Relaxed structures: V6Au

Films of V6Au with (10-10) faces were cut to different thicknesses. Each has the bulk's composition, and bare surfaces. Indices refer to the conventional cell of the ordered crystal (R-3). On the cubic axes of the simpler crystal in which V and Au aren't told apart, (10-10) is of the type {541}. The in-plane lattice was held at the bulk's, and all atoms relaxed.

V6Au (R-3), relaxed in PBEsol:
{"group": "R-3", "cell": {"a": 11.151, "c": 2.632}, "sites": [["Au", "3a", 0, 0, 0], ["V", "18f", 0.0511, 0.2481, 0.6481]]}

The (10-10) surface of V6Au (R-3), 6.4 Å film, relaxed in r2SCAN:
14
Lattice="11.2187 0 0 0 2.6573 0 0 0 18.8534" pbc="T T F"
V 9.737 1.109 6.756
V 0.743 1.809 7.147
V 3.06 2.487 7.427
Au 5.6 0.856 7.653
V 8.109 1.864 8.239
V 10.356 0.119 8.852
V 1.671 0.885 9.266
V 3.938 1.772 9.587
V 6.472 2.538 10.001
V 8.719 0.793 10.615
Au 0.009 1.802 11.2
V 2.549 0.17 11.427
V 4.867 0.849 11.706
V 7.091 1.548 12.097

The (10-10) surface of V6Au (R-3), 6.4 Å film, relaxed in PBEsol:
14
Lattice="11.151 0 0 0 2.6322 0 0 0 18.8534" pbc="T T F"
V 9.66 1.088 6.771
V 0.735 1.781 7.17
V 3.05 2.445 7.438
Au 5.567 0.852 7.651
V 8.056 1.85 8.241
V 10.298 0.109 8.862
V 1.655 0.879 9.269
V 3.921 1.753 9.584
V 6.429 2.524 9.992
V 8.67 0.782 10.613
Au 0.008 1.781 11.202
V 2.526 0.187 11.416
V 4.84 0.851 11.683
V 7.066 1.544 12.082

The (10-10) surface of V6Au (R-3), 9.7 Å film, relaxed in r2SCAN:
21
Lattice="11.2187 0 0 0 2.6573 0 0 0 22.0725" pbc="T T F"
V 9.699 1.097 6.66
V 0.757 1.779 7.021
V 3.111 2.437 7.444
Au 5.606 0.845 7.803
V 8.08 1.881 8.293
V 10.379 0.119 8.687
V 1.662 0.813 9.133
V 3.915 1.762 9.69
V 6.471 2.605 10.212
V 8.722 0.883 10.561
Au 0 1.772 11.036
V 2.496 0.003 11.512
V 4.747 0.938 11.861
V 7.304 1.781 12.382
V 9.557 0.072 12.94
V 0.84 0.767 13.386
V 3.139 1.662 13.779
Au 5.612 0.041 14.27
V 8.108 1.106 14.629
V 10.462 1.764 15.051
V 1.52 2.446 15.412

The (10-10) surface of V6Au (R-3), 9.7 Å film, relaxed in PBEsol:
21
Lattice="11.151 0 0 0 2.6322 0 0 0 22.0725" pbc="T T F"
V 9.638 1.068 6.679
V 0.754 1.759 7.05
V 3.104 2.404 7.465
Au 5.579 0.834 7.814
V 8.039 1.857 8.304
V 10.324 0.111 8.705
V 1.655 0.807 9.151
V 3.902 1.744 9.702
V 6.427 2.578 10.211
V 8.672 0.865 10.558
Au 0 1.755 11.036
V 2.479 0.012 11.514
V 4.724 0.932 11.862
V 7.249 1.765 12.371
V 9.496 0.071 12.922
V 0.827 0.766 13.367
V 3.112 1.653 13.769
Au 5.572 0.043 14.258
V 8.047 1.106 14.607
V 10.397 1.751 15.022
V 1.513 2.441 15.394

The (10-10) surface of V6Au (R-3), 12.9 Å film, relaxed in r2SCAN:
28
Lattice="11.2187 0 0 0 2.6573 0 0 0 25.2915" pbc="T T F"
V 9.728 1.121 6.677
V 0.749 1.791 7.051
V 3.088 2.423 7.443
Au 5.6 0.852 7.74
V 8.099 1.893 8.255
V 10.391 0.129 8.742
V 1.649 0.817 9.18
V 3.904 1.737 9.635
V 6.484 2.588 10.118
V 8.735 0.857 10.572
Au 0.001 1.777 11.115
V 2.494 0.028 11.557
V 4.79 0.919 11.771
V 7.288 1.707 12.281
V 9.54 0.064 13.011
V 0.819 0.853 13.52
V 3.116 1.744 13.734
Au 5.608 2.652 14.177
V 8.093 0.914 14.72
V 10.344 1.841 15.173
V 1.706 0.035 15.656
V 3.961 0.955 16.111
V 6.437 1.642 16.55
V 8.729 2.536 17.036
Au 0.009 0.919 17.551
V 2.521 2.005 17.849
V 4.86 2.638 18.24
V 7.1 0.651 18.614

The (10-10) surface of V6Au (R-3), 12.9 Å film, relaxed in PBEsol:
28
Lattice="11.151 0 0 0 2.6322 0 0 0 25.2915" pbc="T T F"
V 9.66 1.092 6.71
V 0.744 1.769 7.09
V 3.079 2.396 7.474
Au 5.572 0.843 7.761
V 8.052 1.869 8.281
V 10.331 0.12 8.769
V 1.641 0.811 9.203
V 3.889 1.721 9.654
V 6.439 2.563 10.131
V 8.684 0.843 10.584
Au 0.002 1.756 11.125
V 2.477 0.03 11.563
V 4.764 0.913 11.778
V 7.242 1.688 12.286
V 9.485 0.067 13.006
V 0.812 0.842 13.513
V 3.098 1.724 13.729
Au 5.574 2.631 14.167
V 8.042 0.912 14.707
V 10.288 1.824 15.16
V 1.687 0.034 15.638
V 3.934 0.944 16.088
V 6.395 1.635 16.522
V 8.674 2.518 17.01
Au 0.003 0.912 17.53
V 2.496 1.991 17.817
V 4.832 2.618 18.202
V 7.066 0.663 18.582

The (10-10) surface of V6Au (R-3), 16.1 Å film, relaxed in r2SCAN:
35
Lattice="11.2187 0 0 0 2.6573 0 0 0 28.5106" pbc="T T F"
V 9.704 1.11 6.66
V 0.745 1.791 7.025
V 3.086 2.439 7.428
Au 5.595 0.85 7.746
V 8.08 1.891 8.256
V 10.378 0.131 8.707
V 1.655 0.815 9.15
V 3.905 1.75 9.642
V 6.467 2.596 10.138
V 8.717 0.858 10.561
Au 11.216 1.779 11.064
V 2.505 0.019 11.526
V 4.798 0.915 11.803
V 7.278 1.713 12.315
V 9.528 0.047 12.955
V 0.833 0.833 13.441
V 3.13 1.715 13.743
Au 5.609 0 14.255
V 8.089 0.942 14.768
V 10.386 1.824 15.069
V 1.69 2.611 15.556
V 3.941 0.944 16.195
V 6.421 1.743 16.707
V 8.714 2.639 16.985
Au 0.003 0.878 17.446
V 2.502 1.799 17.95
V 4.751 0.061 18.373
V 7.314 0.907 18.869
V 9.564 1.843 19.361
V 0.841 2.526 19.804
V 3.139 0.766 20.255
Au 5.623 1.807 20.765
V 8.133 0.218 21.082
V 10.474 0.866 21.486
V 1.515 1.547 21.85

The (10-10) surface of V6Au (R-3), 16.1 Å film, relaxed in PBEsol:
35
Lattice="11.151 0 0 0 2.6322 0 0 0 28.5106" pbc="T T F"
V 9.641 1.084 6.699
V 0.744 1.768 7.072
V 3.078 2.414 7.47
Au 5.568 0.842 7.777
V 8.036 1.869 8.287
V 10.319 0.122 8.743
V 1.647 0.808 9.184
V 3.891 1.735 9.671
V 6.426 2.574 10.159
V 8.667 0.844 10.58
Au 11.15 1.759 11.084
V 2.488 0.024 11.542
V 4.772 0.911 11.821
V 7.232 1.696 12.328
V 9.473 0.048 12.959
V 0.826 0.823 13.445
V 3.112 1.699 13.748
Au 5.575 0 14.255
V 8.039 0.933 14.762
V 10.325 1.809 15.066
V 1.678 2.584 15.552
V 3.919 0.936 16.182
V 6.379 1.721 16.689
V 8.663 2.608 16.969
Au 0.001 0.874 17.427
V 2.484 1.788 17.93
V 4.725 0.058 18.351
V 7.26 0.898 18.84
V 9.504 1.824 19.327
V 0.831 2.51 19.768
V 3.115 0.763 20.223
Au 5.583 1.79 20.734
V 8.073 0.218 21.041
V 10.407 0.864 21.439
V 1.51 1.548 21.812
